Relaxed structures from a DFT study of the 180° domain wall on (21-30) in wurtzite Al0.796Sc0.204N

They can include metastable forms and reference structures, such as a clean host or a free molecule. Learned potentials proposed many of the starting structures, and made any amorphous part.

The alloy with the wall at one place (Al86N108Sc22), relaxed in r2SCAN+rVV10:
216
Lattice="10.027 0 0 0 8.4531 0 0.072 2.9467 28.302" pbc="T T T"
Al 4.591 0.287 0.316
Al 9.691 0.204 0.419
N 2.657 0.266 0.373
N 7.804 0.116 0.486
N 5.165 2.054 0.693
Al 2.043 2.027 0.801
Sc 7.292 2.031 0.808
N 0.083 1.97 0.881
Al 4.615 5.671 1.407
N 7.622 5.631 1.515
N 2.624 5.695 1.47
Sc 9.756 5.675 1.526
N 5.212 7.45 1.556
Al 7.103 7.432 1.74
Al 2.132 7.518 1.777
N 0.263 7.598 1.822
Al 4.606 2.696 2.404
N 2.707 2.641 2.47
Al 9.652 2.627 2.585
N 7.775 2.735 2.656
N 5.169 4.474 2.782
Al 2.157 4.434 2.862
Al 7.097 4.453 2.882
N 0.289 4.331 3.004
N 7.675 8.216 3.408
N 2.63 8.08 3.535
Sc 4.715 8.11 3.464
Al 9.621 8.144 3.485
N 0.248 1.388 3.823
Al 2.126 1.437 3.842
N 5.225 1.636 3.835
Al 7.12 1.527 3.913
Al 4.615 5.026 4.535
N 7.774 4.898 4.592
Al 9.663 5.024 4.629
N 2.707 5.087 4.569
N 5.269 6.729 4.848
N 0.054 6.894 4.912
Al 2.037 6.873 4.894
Sc 7.323 6.862 4.944
Al 4.607 2.12 5.547
N 2.647 2.067 5.573
N 7.661 2.039 5.655
Sc 9.726 2.083 5.659
Al 7.11 3.827 5.99
Al 2.156 3.904 5.965
N 5.185 3.88 5.953
N 0.282 4.025 6.063
N 2.548 7.46 6.64
Sc 4.653 7.435 6.651
N 5.275 0.919 6.811
Al 9.667 7.461 6.757
N 7.749 7.523 6.867
Al 2.1 0.84 6.967
Al 7.154 0.858 7.018
N 0.211 0.755 7.144
N 2.727 4.468 7.679
Al 4.637 4.47 7.688
N 7.747 4.459 7.693
Al 9.648 4.486 7.749
Al 2.093 6.218 8.037
N 5.277 6.161 8.129
Al 7.156 6.233 8.118
N 0.195 6.253 8.115
N 2.686 1.538 8.594
Sc 4.751 1.492 8.694
Al 9.592 1.444 8.777
N 7.654 1.479 8.763
Al 2.109 3.267 9.034
N 0.187 3.236 9.093
Al 7.161 3.308 9.091
N 5.283 3.427 9.092
N 2.753 6.694 9.754
Al 4.654 6.74 9.798
N 7.732 6.812 9.832
Al 9.608 6.835 9.818
N 5.307 8.47 10.008
Al 7.198 8.613 10.095
Sc 2.128 8.656 10.056
N 0.028 8.669 10.153
N 2.704 3.818 10.773
Al 9.657 3.841 10.828
Al 4.611 3.919 10.775
N 7.772 3.861 10.804
N 0.177 5.619 11.123
Al 2.103 5.56 11.113
N 5.205 5.644 11.218
Al 7.135 5.616 11.162
Sc 4.883 9.221 11.846
Al 9.602 9.323 11.85
N 2.776 9.387 11.812
N 7.626 9.29 11.863
N 5.261 2.732 12.011
Al 7.144 2.684 12.123
N 0.223 2.62 12.189
Al 2.173 2.636 12.154
N 2.151 6.052 12.93
Al 0.253 6.187 12.935
N 7.266 6.234 12.947
Al 5.317 6.247 13.024
N 9.792 8.031 13.247
Sc 2.636 8.014 13.308
Al 7.818 7.98 13.272
N 4.723 7.949 13.451
N 7.223 3.312 13.881
Al 0.346 3.218 13.999
N 2.355 3.187 14.001
Sc 5.1 3.233 13.983
Al 2.776 5.005 14.34
Al 7.826 5.021 14.284
N 9.729 4.978 14.289
N 4.66 5.172 14.413
N 7.212 8.502 14.946
Al 0.253 8.67 14.991
Al 5.321 8.558 15.1
N 2.112 8.762 15.124
Sc 7.732 2.006 15.354
N 9.823 2.033 15.366
N 4.724 1.864 15.531
Al 2.793 2 15.458
Al 0.254 5.575 16.016
N 7.249 5.579 16.03
N 2.137 5.465 16.053
Al 5.339 5.617 16.116
N 9.713 7.37 16.234
Al 7.797 7.381 16.326
Sc 2.771 7.397 16.484
N 4.845 7.394 16.51
Al 0.313 2.665 17.106
N 2.221 2.605 17.181
Al 5.277 2.606 17.194
N 7.161 2.682 17.211
Al 7.815 4.424 17.428
N 9.735 4.431 17.437
Al 2.79 4.39 17.469
N 4.683 4.409 17.455
N 7.285 8.172 17.98
Sc 0.173 8.088 18.126
Al 5.348 8.104 18.164
N 2.259 8.091 18.348
Al 7.791 9.924 18.486
N 9.687 10.066 18.517
Al 2.812 9.878 18.573
N 4.708 9.86 18.555
N 7.119 4.965 19.062
Al 0.349 4.998 19.165
Al 5.257 4.995 19.179
N 2.287 5.054 19.205
N 9.676 6.685 19.493
Al 2.904 6.85 19.6
N 4.868 6.856 19.584
Sc 7.622 6.86 19.555
N 7.142 10.296 20.199
Al 0.338 10.539 20.22
Al 5.277 10.44 20.265
N 2.253 10.488 20.29
Al 2.804 3.839 20.622
N 4.741 3.819 20.613
Sc 7.787 3.772 20.57
N 9.892 3.868 20.608
Sc 0.281 7.428 21.27
N 2.381 7.446 21.307
Al 5.3 7.463 21.385
N 7.207 7.491 21.503
N 9.653 9.36 21.492
Al 2.866 9.262 21.644
Al 7.763 9.281 21.631
N 4.75 9.268 21.665
N 2.252 4.447 22.365
Al 5.295 4.447 22.355
Al 0.331 4.458 22.363
N 7.176 4.494 22.387
Al 2.84 6.248 22.693
N 4.724 6.228 22.72
Al 7.804 6.214 22.744
N 9.704 6.181 22.777
N 7.227 10.013 23.295
Sc 0.267 9.884 23.371
N 2.36 9.865 23.368
Al 5.306 9.908 23.372
Al 2.848 3.208 23.713
N 4.736 3.243 23.728
Al 7.794 3.316 23.703
N 9.695 3.344 23.735
N 2.216 6.93 24.34
N 7.187 6.706 24.42
Al 0.311 6.825 24.424
Al 5.314 6.798 24.439
N 4.807 8.643 24.774
Sc 7.698 8.623 24.794
Al 2.862 8.662 24.755
N 9.784 8.573 24.881
N 2.216 3.663 25.433
Al 0.323 3.787 25.445
N 7.194 3.89 25.387
Al 5.315 3.829 25.451
N 9.778 5.553 25.698
Al 7.84 5.605 25.755
Sc 2.74 5.62 25.873
N 4.814 5.625 25.858
N 2.297 9.196 26.543
Al 0.38 9.272 26.531
Al 5.243 9.222 26.575
N 7.09 9.149 26.669
Al 2.793 11.011 26.846
N 4.755 11.059 26.815
Sc 7.771 11.029 26.854
N 9.907 11.072 26.863
Al 5.394 6.245 27.548
N 7.393 6.287 27.482
Sc 0.092 6.242 27.593
N 2.191 6.264 27.743
N 4.721 7.973 27.918
N 9.697 8.204 27.858
Al 2.805 8 27.96
Al 7.802 8.071 27.968

The alloy with the wall at one place (Al86N108Sc22), relaxed in r2SCAN+rVV10:
216
Lattice="10.027 0 0 0 8.4531 0 0.072 2.9467 28.302" pbc="T T T"
Al 4.593 0.285 0.318
Al 9.694 0.202 0.421
N 2.659 0.263 0.375
N 7.806 0.113 0.487
N 5.167 2.052 0.693
Al 2.045 2.025 0.803
Sc 7.294 2.028 0.808
N 0.085 1.969 0.882
Al 4.617 5.669 1.408
N 7.623 5.63 1.515
N 2.626 5.693 1.471
Sc 9.757 5.673 1.528
N 5.213 7.449 1.558
Al 7.105 7.43 1.742
Al 2.133 7.516 1.78
N 0.265 7.596 1.824
Al 4.607 2.694 2.403
N 2.708 2.639 2.471
Al 9.654 2.626 2.587
N 7.776 2.733 2.655
N 5.17 4.472 2.783
Al 2.158 4.432 2.864
Al 7.098 4.451 2.882
N 0.29 4.33 3.005
N 7.676 8.214 3.409
N 2.631 8.078 3.538
Sc 4.716 8.108 3.466
Al 9.621 8.142 3.488
N 0.248 1.386 3.825
Al 2.125 1.435 3.843
N 5.226 1.634 3.833
Al 7.121 1.525 3.912
Al 4.615 5.022 4.537
N 7.774 4.896 4.591
Al 9.663 5.022 4.63
N 2.707 5.085 4.572
N 5.27 6.725 4.847
N 0.054 6.893 4.915
Al 2.036 6.871 4.897
Sc 7.324 6.859 4.945
Al 4.606 2.118 5.543
N 2.646 2.066 5.573
N 7.661 2.038 5.654
Sc 9.726 2.081 5.662
Al 7.109 3.826 5.988
Al 2.156 3.903 5.97
N 5.183 3.877 5.957
N 0.282 4.024 6.064
Sc 4.649 7.428 6.648
N 2.543 7.458 6.644
N 5.275 0.911 6.799
Al 9.667 7.46 6.763
N 7.751 7.522 6.866
Al 2.096 0.84 6.966
Al 7.153 0.855 7.014
N 0.208 0.756 7.151
N 2.727 4.466 7.686
Al 4.634 4.468 7.694
N 7.744 4.458 7.687
Al 9.646 4.485 7.748
Al 2.094 6.215 8.047
N 5.276 6.161 8.131
Al 7.157 6.232 8.119
N 0.194 6.25 8.124
N 2.684 1.539 8.591
Sc 4.749 1.488 8.677
Al 9.577 1.446 8.784
N 7.641 1.481 8.76
Al 2.109 3.268 9.047
N 0.187 3.24 9.092
Al 7.156 3.313 9.088
N 5.273 3.421 9.101
N 2.751 6.699 9.764
Al 4.657 6.746 9.797
N 7.728 6.811 9.829
Al 9.611 6.835 9.827
N 5.291 8.484 10.014
Sc 2.097 8.662 10.038
Al 7.187 8.615 10.095
N 10.028 8.672 10.157
N 2.687 3.804 10.793
Al 4.612 3.911 10.785
N 7.775 3.874 10.78
Al 9.663 3.852 10.817
N 0.213 5.643 11.18
Al 2.121 5.568 11.154
N 5.228 5.646 11.223
Al 7.133 5.625 11.177
Sc 4.779 9.274 11.818
N 2.724 9.402 11.81
N 7.605 9.273 11.873
Al 9.563 9.269 11.89
Al 7.173 2.69 12.115
N 5.316 2.762 12.055
N 0.159 2.617 12.198
Al 2.094 2.648 12.214
N 2.737 6.028 12.889
Al 4.62 6.181 12.942
N 7.728 6.251 12.869
Al 9.63 6.256 12.898
Sc 2.26 8.027 13.226
Al 7.096 7.98 13.201
N 0.118 8.058 13.206
N 5.095 7.95 13.348
N 7.661 3.336 13.812
Al 9.609 3.256 13.894
N 2.662 3.168 13.962
Sc 4.779 3.252 13.954
N 0.151 5.008 14.222
Al 2.083 4.912 14.256
Al 7.178 5.095 14.255
N 5.276 5.167 14.354
N 7.213 8.48 14.973
Al 0.243 8.708 14.986
Al 5.315 8.544 15.124
N 2.15 8.768 15.117
Sc 7.629 1.979 15.386
N 9.746 2.035 15.368
N 4.796 1.866 15.535
Al 2.807 1.995 15.457
Al 0.248 5.588 16.034
N 2.161 5.457 16.059
N 7.313 5.599 16.093
Al 5.382 5.629 16.162
N 9.747 7.388 16.232
Al 7.845 7.387 16.328
Sc 2.753 7.382 16.468
N 4.823 7.384 16.504
Al 0.308 2.664 17.077
N 2.227 2.6 17.166
Al 5.29 2.613 17.212
N 7.167 2.697 17.244
N 9.755 4.43 17.443
Al 2.802 4.387 17.458
N 4.694 4.41 17.458
Al 7.847 4.425 17.452
N 7.288 8.181 17.975
Sc 0.19 8.097 18.132
Al 5.348 8.105 18.159
N 2.268 8.088 18.347
Al 7.803 9.925 18.497
N 9.698 10.072 18.515
Al 2.813 9.876 18.568
N 4.709 9.86 18.557
N 7.129 4.968 19.079
Al 0.365 4.997 19.168
N 2.301 5.05 19.203
Al 5.267 4.994 19.189
N 9.685 6.685 19.49
Al 2.911 6.848 19.597
N 4.876 6.857 19.581
Sc 7.63 6.866 19.552
N 7.148 10.294 20.207
Al 0.347 10.541 20.218
Al 5.283 10.437 20.269
N 2.26 10.487 20.288
Al 2.812 3.837 20.622
N 4.748 3.816 20.617
Sc 7.797 3.771 20.579
N 9.902 3.869 20.611
Sc 0.287 7.426 21.27
N 2.387 7.443 21.305
Al 5.308 7.461 21.385
N 7.214 7.488 21.504
N 9.661 9.359 21.49
Al 2.871 9.26 21.643
Al 7.77 9.279 21.635
N 4.755 9.265 21.666
N 2.26 4.446 22.366
Al 5.301 4.444 22.358
Al 0.338 4.457 22.366
N 7.181 4.492 22.393
Al 2.846 6.247 22.693
N 4.73 6.227 22.72
Al 7.81 6.212 22.745
N 9.71 6.18 22.777
N 7.233 10.01 23.299
Sc 0.273 9.882 23.371
N 2.365 9.863 23.368
Al 5.311 9.905 23.375
Al 2.853 3.205 23.714
N 4.742 3.24 23.73
Al 7.799 3.314 23.707
N 9.7 3.342 23.736
N 2.221 6.928 24.34
N 7.192 6.705 24.421
Al 0.317 6.823 24.425
Al 5.318 6.796 24.44
N 4.811 8.641 24.776
Sc 7.703 8.621 24.797
Al 2.866 8.66 24.756
N 9.79 8.572 24.882
N 2.22 3.66 25.434
Al 0.328 3.784 25.447
N 7.199 3.888 25.39
Al 5.319 3.827 25.453
N 9.782 5.552 25.699
Al 7.844 5.603 25.756
Sc 2.744 5.618 25.874
N 4.818 5.623 25.858
N 2.301 9.193 26.544
Al 0.384 9.27 26.532
Al 5.246 9.22 26.577
N 7.093 9.147 26.671
Al 2.796 11.008 26.848
N 4.758 11.057 26.817
Sc 7.775 11.026 26.856
N 9.911 11.071 26.865
Al 5.396 6.243 27.549
N 7.396 6.285 27.483
Sc 0.095 6.24 27.594
N 2.194 6.262 27.744
N 4.724 7.972 27.919
N 9.7 8.202 27.859
Al 2.808 7.998 27.961
Al 7.805 8.069 27.969

The alloy with the wall at one place (Al86N108Sc22), relaxed in r2SCAN+rVV10:
216
Lattice="10.027 0 0 0 8.4531 0 0.072 2.9467 28.302" pbc="T T T"
Al 4.59 0.286 0.317
Al 9.691 0.203 0.421
N 2.656 0.264 0.374
N 7.803 0.114 0.487
N 5.164 2.053 0.694
Al 2.043 2.025 0.803
Sc 7.29 2.029 0.808
N 0.083 1.969 0.882
Al 4.614 5.669 1.409
N 7.619 5.63 1.517
N 2.624 5.693 1.471
Sc 9.753 5.674 1.529
N 5.21 7.449 1.558
Al 7.101 7.43 1.742
Al 2.131 7.516 1.779
N 0.262 7.597 1.823
Al 4.604 2.693 2.405
N 2.705 2.638 2.471
Al 9.651 2.625 2.586
N 7.773 2.732 2.656
N 5.167 4.471 2.785
Al 2.155 4.432 2.864
Al 7.094 4.45 2.884
N 0.287 4.329 3.004
N 7.672 8.213 3.409
N 2.628 8.076 3.537
Sc 4.713 8.107 3.466
Al 9.618 8.141 3.487
N 0.245 1.385 3.824
Al 2.123 1.434 3.843
N 5.222 1.633 3.835
Al 7.117 1.524 3.913
Al 4.612 5.02 4.54
N 7.77 4.893 4.593
Al 9.659 5.02 4.629
N 2.704 5.083 4.572
N 5.267 6.723 4.848
N 0.051 6.89 4.912
Al 2.033 6.869 4.895
Sc 7.32 6.857 4.944
Al 4.603 2.115 5.548
N 2.643 2.063 5.574
N 7.656 2.035 5.655
Sc 9.722 2.079 5.66
Al 7.104 3.823 5.991
Al 2.153 3.901 5.968
N 5.179 3.875 5.963
N 0.279 4.022 6.061
N 2.541 7.456 6.642
Sc 4.647 7.426 6.65
N 5.27 0.909 6.806
Al 9.663 7.457 6.759
N 7.747 7.518 6.865
Al 2.093 0.837 6.966
Al 7.149 0.852 7.017
N 0.205 0.752 7.146
N 2.725 4.464 7.684
Al 4.633 4.465 7.704
N 7.738 4.453 7.691
Al 9.641 4.481 7.744
Al 2.09 6.212 8.042
N 0.191 6.246 8.118
N 5.274 6.159 8.135
Al 7.155 6.229 8.12
N 2.68 1.536 8.593
Sc 4.745 1.485 8.686
Al 9.575 1.44 8.778
N 7.637 1.475 8.762
Al 2.106 3.267 9.042
N 0.182 3.236 9.086
Al 7.151 3.307 9.095
N 5.268 3.416 9.117
N 2.749 6.695 9.755
Al 4.653 6.745 9.8
N 7.725 6.811 9.829
Al 9.609 6.831 9.819
N 5.279 8.486 10.032
Sc 2.108 8.656 10.045
Al 7.176 8.613 10.102
N 10.034 8.664 10.146
N 2.689 3.804 10.789
Al 9.65 3.846 10.808
Al 4.617 3.906 10.809
N 7.761 3.869 10.789
Al 2.127 5.571 11.148
N 0.215 5.633 11.17
Al 7.125 5.626 11.177
N 5.223 5.651 11.227
N 2.739 9.387 11.823
Sc 4.804 9.263 11.856
N 7.593 9.271 11.873
Al 9.544 9.271 11.858
Al 7.168 2.694 12.146
N 5.301 2.769 12.111
N 0.152 2.604 12.17
Al 2.076 2.637 12.174
N 2.755 6.058 12.878
N 7.717 6.237 12.867
Al 9.612 6.233 12.874
Al 4.648 6.19 12.958
N 0.119 8.047 13.176
Sc 2.2 8.035 13.242
Al 7.118 7.983 13.254
N 5.201 7.949 13.41
N 7.74 3.324 13.828
N 2.55 3.174 13.937
Al 9.638 3.248 13.886
Sc 4.653 3.221 14.01
Al 2.067 4.945 14.224
N 0.148 5.02 14.214
Al 7.175 5.067 14.248
N 5.268 5.125 14.348
N 7.776 8.499 14.893
Al 9.66 8.627 14.885
N 2.743 8.794 15.048
Al 4.674 8.648 15.083
N 0.064 2.006 15.326
Al 2.057 2.026 15.345
Sc 7.356 1.982 15.37
N 5.257 1.909 15.475
N 2.174 5.423 16.034
Al 0.271 5.567 16.033
N 7.303 5.617 16.083
Al 5.364 5.653 16.139
N 9.858 7.368 16.273
Al 7.864 7.371 16.355
Sc 2.675 7.362 16.495
N 4.784 7.392 16.494
N 2.175 2.6 17.168
Al 5.341 2.635 17.208
Al 0.255 2.68 17.153
N 7.239 2.725 17.282
Al 2.811 4.363 17.437
N 4.703 4.412 17.446
N 9.745 4.449 17.452
Al 7.846 4.458 17.459
N 7.285 8.192 17.957
Al 5.341 8.117 18.121
Sc 0.192 8.106 18.165
N 2.259 8.107 18.365
Al 2.815 9.892 18.543
N 4.713 9.878 18.526
Al 7.803 9.928 18.512
N 9.685 10.069 18.551
N 7.123 4.995 19.084
Al 0.37 5.012 19.176
Al 5.261 5.01 19.18
N 2.307 5.059 19.187
N 9.674 6.689 19.508
Al 2.916 6.859 19.598
N 4.878 6.875 19.573
Sc 7.617 6.886 19.56
N 7.139 10.294 20.215
Al 0.354 10.549 20.237
Al 5.275 10.443 20.258
N 2.267 10.496 20.28
Al 2.813 3.847 20.616
N 4.748 3.826 20.608
Sc 7.793 3.778 20.569
N 9.902 3.876 20.612
Sc 0.286 7.431 21.282
N 2.386 7.448 21.306
Al 5.303 7.47 21.383
N 7.21 7.497 21.512
N 9.66 9.366 21.501
Al 2.869 9.267 21.638
Al 7.767 9.286 21.644
N 4.751 9.274 21.66
Al 5.3 4.449 22.353
Al 0.336 4.463 22.367
N 2.258 4.451 22.363
N 7.181 4.494 22.387
N 4.729 6.231 22.717
Al 7.806 6.215 22.746
Al 2.845 6.251 22.693
N 9.706 6.183 22.783
N 7.229 10.015 23.304
Sc 0.272 9.887 23.38
N 2.364 9.867 23.366
Al 5.307 9.911 23.372
Al 2.852 3.211 23.711
N 4.739 3.246 23.727
Al 7.797 3.318 23.707
N 9.698 3.347 23.737
N 2.218 6.931 24.34
N 7.189 6.706 24.423
Al 0.314 6.825 24.429
Al 5.316 6.799 24.439
N 4.809 8.644 24.773
Sc 7.699 8.622 24.798
Al 2.865 8.663 24.755
N 9.786 8.573 24.886
N 2.218 3.663 25.433
Al 0.325 3.788 25.449
N 7.196 3.891 25.389
Al 5.317 3.83 25.451
N 9.78 5.554 25.702
Al 7.841 5.606 25.758
Sc 2.741 5.621 25.874
N 4.815 5.626 25.857
N 2.299 9.195 26.544
Al 0.382 9.271 26.535
Al 5.243 9.222 26.576
N 7.09 9.149 26.672
Al 2.794 11.011 26.847
N 4.756 11.059 26.815
Sc 7.772 11.028 26.855
N 9.908 11.072 26.865
Al 5.393 6.245 27.549
N 7.393 6.287 27.484
Sc 0.092 6.242 27.596
N 2.192 6.263 27.745
N 4.721 7.973 27.919
N 9.697 8.204 27.86
Al 2.806 7.999 27.961
Al 7.802 8.07 27.97
